Relaxed structures from a DFT study of these cases:
- As in place of one Si atom in the top plane of the Si-terminated IrSi(011) surface; axes b < a < c
- As in place of one Si atom 1.5 Å below the Si-terminated IrSi(011) surface; axes b < a < c
- As in place of one Si atom 2.7 Å below the Si-terminated IrSi(011) surface; axes b < a < c
- As in place of one Si atom 4.5 Å below the Si-terminated IrSi(011) surface; axes b < a < c

They can include metastable forms, forms that only their symmetry keeps from distorting, and reference structures, such as a clean host or a free molecule. Many lattices were held, and may come from another functional. Learned potentials proposed many of the starting structures, and made any amorphous part.

A slab (1 As, 32 Ir and 31 Si atoms), relaxed in rev-vdW-DF2 with the first 20 atoms held:
64
Lattice="9.0045 0 0 -2.1388 8.7468 0 0 0 24.1" pbc="T T F"
Si 1.628 0.965 5.5
Si 7.384 2.563 5.5
Si 5.061 5.339 5.5
Si 1.812 6.936 5.5
Ir 3.87 0.513 6.288
Ir 8.356 0.492 6.288
Ir 2.784 4.865 6.288
Ir 7.303 4.887 6.288
Ir 0.675 2.987 6.55
Ir 5.194 3.008 6.55
Ir -0.377 7.381 6.55
Ir 4.108 7.36 6.55
Si 6.166 0.937 7.338
Si 2.918 2.535 7.338
Si 0.594 5.311 7.338
Si 6.351 6.908 7.338
Si 2.835 0.018 8.418
Si 8.591 1.615 8.418
Si 6.268 4.391 8.418
Si 3.02 5.989 8.418
Ir -0.479 3.933 9.242
Ir 4.003 3.907 9.245
Ir -1.57 8.277 9.243
Ir 2.957 8.306 9.242
Ir 1.884 2.026 9.457
Ir 6.414 2.065 9.46
Ir 0.844 6.438 9.462
Ir 5.32 6.4 9.465
Si 4.141 1.593 10.231
Si 1.801 4.346 10.233
Si -1.43 5.965 10.238
Si 5.235 8.722 10.237
Si 0.744 0.708 11.338
Si 7.417 3.48 11.338
Si 4.185 5.086 11.342
Si 1.852 7.857 11.336
Ir 0.656 3.036 12.109
Ir 5.147 3.013 12.127
Ir -0.418 7.386 12.129
Ir 4.088 7.41 12.126
Ir 3.027 1.144 12.3
Ir 7.556 1.157 12.306
Ir 1.986 5.528 12.305
Ir 6.478 5.511 12.319
Si 5.274 0.699 13.143
Si 2.934 3.452 13.147
Si -0.275 5.063 13.144
Si 6.386 7.841 13.147
Si -0.318 2.514 14.31
Si 5.445 4.153 14.288
Si 3.074 6.843 14.289
Si -0.088 8.512 14.289
Ir 6.383 1.994 14.949
Ir 0.798 6.351 14.949
Ir 1.983 2.076 14.966
Ir 5.4 6.477 14.961
Ir 4.277 0.149 15.222
Ir 8.833 0.229 15.207
Ir 7.67 4.529 15.169
Ir 3.229 4.59 15.182
Si 4.205 2.508 15.828
Si -1.364 6.875 15.83
Si 4.395 8.465 15.796
As 0.933 4.067 16.243

A slab (1 As, 32 Ir and 31 Si atoms), relaxed in rev-vdW-DF2 with the first 20 atoms held:
64
Lattice="9.0045 0 0 -2.1388 8.7468 0 0 0 24.1" pbc="T T F"
Si 1.628 0.965 5.5
Si 7.384 2.563 5.5
Si 5.061 5.339 5.5
Si 1.812 6.936 5.5
Ir 3.87 0.513 6.288
Ir 8.356 0.492 6.288
Ir 2.784 4.865 6.288
Ir 7.303 4.887 6.288
Ir 0.675 2.987 6.55
Ir 5.194 3.008 6.55
Ir -0.377 7.381 6.55
Ir 4.108 7.36 6.55
Si 6.166 0.937 7.338
Si 2.918 2.535 7.338
Si 0.594 5.311 7.338
Si 6.351 6.908 7.338
Si 2.835 0.018 8.418
Si 8.591 1.615 8.418
Si 6.268 4.391 8.418
Si 3.02 5.989 8.418
Ir -0.486 3.933 9.227
Ir 4.004 3.917 9.244
Ir -1.568 8.286 9.242
Ir 2.948 8.308 9.213
Ir 0.845 6.427 9.443
Ir 1.885 2.042 9.459
Ir 6.419 2.055 9.452
Ir 5.321 6.409 9.463
Si 4.15 1.588 10.231
Si 1.804 4.36 10.274
Si -1.429 5.947 10.251
Si 5.231 8.723 10.272
Si 0.791 0.689 11.34
Si 1.939 7.799 11.336
Si 7.504 3.43 11.356
Si 4.237 5.04 11.362
Ir 5.219 2.984 12.13
Ir -0.367 7.36 12.05
Ir 0.721 2.974 12.177
Ir 4.146 7.334 12.192
Ir 3.13 1.104 12.304
Ir 7.614 1.087 12.385
Ir 2.032 5.47 12.395
Ir 6.564 5.456 12.356
Si 5.337 0.642 13.226
Si 3.028 3.394 13.203
Si -0.22 5.021 13.241
Si 6.427 7.748 13.182
Si -0.2 2.33 14.344
Si 5.63 3.98 14.324
As 0.074 8.334 14.318
Si 3.227 6.681 14.365
Ir 5.554 6.302 15.042
Ir 6.556 1.834 15.103
Ir 2.121 1.954 15.07
Ir 0.992 6.178 15.187
Ir 8.95 0.056 15.28
Ir 3.409 4.425 15.297
Ir 7.847 4.365 15.321
Ir 2.321 8.74 15.349
Si 4.381 2.361 15.882
Si 1.103 3.909 15.902
Si 4.558 8.287 15.895
Si -1.242 6.698 15.96

A slab (1 As, 32 Ir and 31 Si atoms), relaxed in rev-vdW-DF2 with the first 20 atoms held:
64
Lattice="9.0045 0 0 -2.1388 8.7468 0 0 0 24.1" pbc="T T F"
Si 1.628 0.965 5.5
Si 7.384 2.563 5.5
Si 5.061 5.339 5.5
Si 1.812 6.936 5.5
Ir 3.87 0.513 6.288
Ir 8.356 0.492 6.288
Ir 2.784 4.865 6.288
Ir 7.303 4.887 6.288
Ir 0.675 2.987 6.55
Ir 5.194 3.008 6.55
Ir -0.377 7.381 6.55
Ir 4.108 7.36 6.55
Si 6.166 0.937 7.338
Si 2.918 2.535 7.338
Si 0.594 5.311 7.338
Si 6.351 6.908 7.338
Si 2.835 0.018 8.418
Si 8.591 1.615 8.418
Si 6.268 4.391 8.418
Si 3.02 5.989 8.418
Ir -0.483 3.935 9.239
Ir 4.005 3.896 9.242
Ir -1.572 8.276 9.232
Ir 2.947 8.303 9.272
Ir 1.875 2.029 9.432
Ir 0.846 6.435 9.442
Ir 6.403 2.059 9.459
Ir 5.315 6.394 9.465
Si 4.108 1.582 10.247
Si 1.81 4.354 10.22
Si -1.418 5.984 10.242
Si 5.237 8.716 10.223
Si 7.385 3.473 11.32
Si 4.166 5.072 11.34
Si 0.767 0.671 11.357
Si 1.843 7.819 11.367
Ir 0.648 3.022 12.026
Ir 5.127 2.988 12.108
Ir -0.424 7.317 12.119
Ir 4.101 7.402 12.127
Ir 3.006 1.098 12.294
Ir 7.561 1.14 12.288
Ir 1.99 5.504 12.331
Ir 6.442 5.496 12.296
Si 5.246 0.677 13.108
Si 2.871 3.365 13.146
Si -0.284 5.047 13.076
Si 6.45 7.874 13.14
Si -0.276 2.464 14.224
Si 5.42 4.184 14.224
Si 3.002 6.905 14.241
Ir 6.361 2.008 14.838
Ir 0.754 6.411 14.874
Ir 5.303 6.532 14.86
Ir 7.673 4.513 15.106
Ir 3.206 4.599 15.12
Ir 4.214 0.17 15.238
Ir 8.774 0.267 15.259
Ir 1.889 2.105 15.269
Si -1.451 6.851 15.501
Si 4.243 2.567 15.762
Si 0.908 4.188 15.793
Si 4.338 8.525 15.787
As -0.079 8.685 16.505

A slab (1 As, 32 Ir and 31 Si atoms), relaxed in rev-vdW-DF2 with the first 20 atoms held:
64
Lattice="9.0045 0 0 -2.1388 8.7468 0 0 0 24.1" pbc="T T F"
Si 1.628 0.965 5.5
Si 7.384 2.563 5.5
Si 5.061 5.339 5.5
Si 1.812 6.936 5.5
Ir 3.87 0.513 6.288
Ir 8.356 0.492 6.288
Ir 2.784 4.865 6.288
Ir 7.303 4.887 6.288
Ir 0.675 2.987 6.55
Ir 5.194 3.008 6.55
Ir -0.377 7.381 6.55
Ir 4.108 7.36 6.55
Si 6.166 0.937 7.338
Si 2.918 2.535 7.338
Si 0.594 5.311 7.338
Si 6.351 6.908 7.338
Si 2.835 0.018 8.418
Si 8.591 1.615 8.418
Si 6.268 4.391 8.418
Si 3.02 5.989 8.418
Ir -0.491 3.927 9.235
Ir 4.001 3.912 9.225
Ir -1.575 8.287 9.216
Ir 2.941 8.302 9.225
Ir 5.317 6.41 9.447
Ir 1.897 2.022 9.452
Ir 6.4 2.056 9.46
Ir 0.835 6.425 9.467
Si 1.809 4.338 10.232
Si 4.139 1.578 10.27
Si -1.441 5.961 10.286
Si 5.242 8.721 10.266
Si 4.309 5.015 11.332
Si 0.84 0.603 11.358
Si 7.487 3.415 11.354
Si 1.967 7.779 11.36
Ir 0.697 2.947 12.11
Ir 5.271 2.937 12.208
Ir -0.309 7.317 12.214
Ir 4.188 7.298 12.189
Ir 2.042 5.461 12.317
Ir 3.163 1.033 12.387
Ir 7.653 1.042 12.373
Ir 6.584 5.436 12.413
Si 5.401 0.582 13.224
As 3.008 3.376 13.248
Si -0.187 4.975 13.217
Si 6.494 7.756 13.243
Si -0.118 2.316 14.34
Si 5.677 4 14.396
Si 3.281 6.672 14.367
Si 0.09 8.369 14.389
Ir 6.595 1.834 15.052
Ir 1.02 6.196 15.064
Ir 5.596 6.31 15.111
Ir 2.162 1.914 15.197
Ir 0.012 0.067 15.34
Ir 7.912 4.362 15.313
Ir 2.332 8.741 15.312
Ir 3.463 4.433 15.399
Si 4.439 2.332 15.941
Si 1.145 3.926 15.94
Si -1.162 6.713 15.893
Si 4.579 8.304 15.897

A slab (1 As, 32 Ir and 31 Si atoms), relaxed in rev-vdW-DF2 with the first 20 atoms held:
64
Lattice="9.0045 0 0 -2.1388 8.7468 0 0 0 24.1" pbc="T T F"
Si 1.628 0.965 5.5
Si 7.384 2.563 5.5
Si 5.061 5.339 5.5
Si 1.812 6.936 5.5
Ir 3.87 0.513 6.288
Ir 8.356 0.492 6.288
Ir 2.784 4.865 6.288
Ir 7.303 4.887 6.288
Ir 0.675 2.987 6.55
Ir 5.194 3.008 6.55
Ir -0.377 7.381 6.55
Ir 4.108 7.36 6.55
Si 6.166 0.937 7.338
Si 2.918 2.535 7.338
Si 0.594 5.311 7.338
Si 6.351 6.908 7.338
Si 2.835 0.018 8.418
Si 8.591 1.615 8.418
Si 6.268 4.391 8.418
Si 3.02 5.989 8.418
Ir -1.588 8.296 9.141
Ir -0.491 3.922 9.229
Ir 3.999 3.924 9.213
Ir 2.927 8.295 9.226
Ir 1.899 2.047 9.421
Ir 6.4 2.05 9.459
Ir 0.814 6.438 9.452
Ir 5.33 6.399 9.457
Si 4.132 1.577 10.319
Si 1.819 4.36 10.294
Si -1.426 5.948 10.308
Si 5.205 8.703 10.282
As 0.962 0.508 11.369
Si 7.601 3.336 11.372
Si 4.364 4.904 11.376
Si 2.043 7.688 11.379
Ir 0.817 2.878 12.23
Ir 4.269 7.224 12.205
Ir 5.365 2.86 12.251
Ir -0.164 7.186 12.323
Ir 7.734 0.957 12.43
Ir 2.188 5.322 12.436
Ir 6.672 5.364 12.434
Ir 3.292 0.972 12.48
Si 5.499 0.509 13.26
Si 3.152 3.297 13.27
Si -0.107 4.882 13.252
Si 6.532 7.633 13.31
Si -0.104 2.269 14.406
Si 5.703 3.945 14.414
Si 3.343 6.641 14.393
Si 0.136 8.327 14.453
Ir 6.633 1.782 15.094
Ir 2.208 1.892 15.126
Ir 1.057 6.16 15.073
Ir 5.642 6.247 15.17
Ir 7.94 4.316 15.342
Ir 2.377 8.692 15.342
Ir 0.056 0.015 15.354
Ir 3.487 4.39 15.36
Si 4.46 2.298 15.928
Si 1.19 3.89 15.929
Si -1.11 6.666 15.939
Si 4.622 8.252 15.946
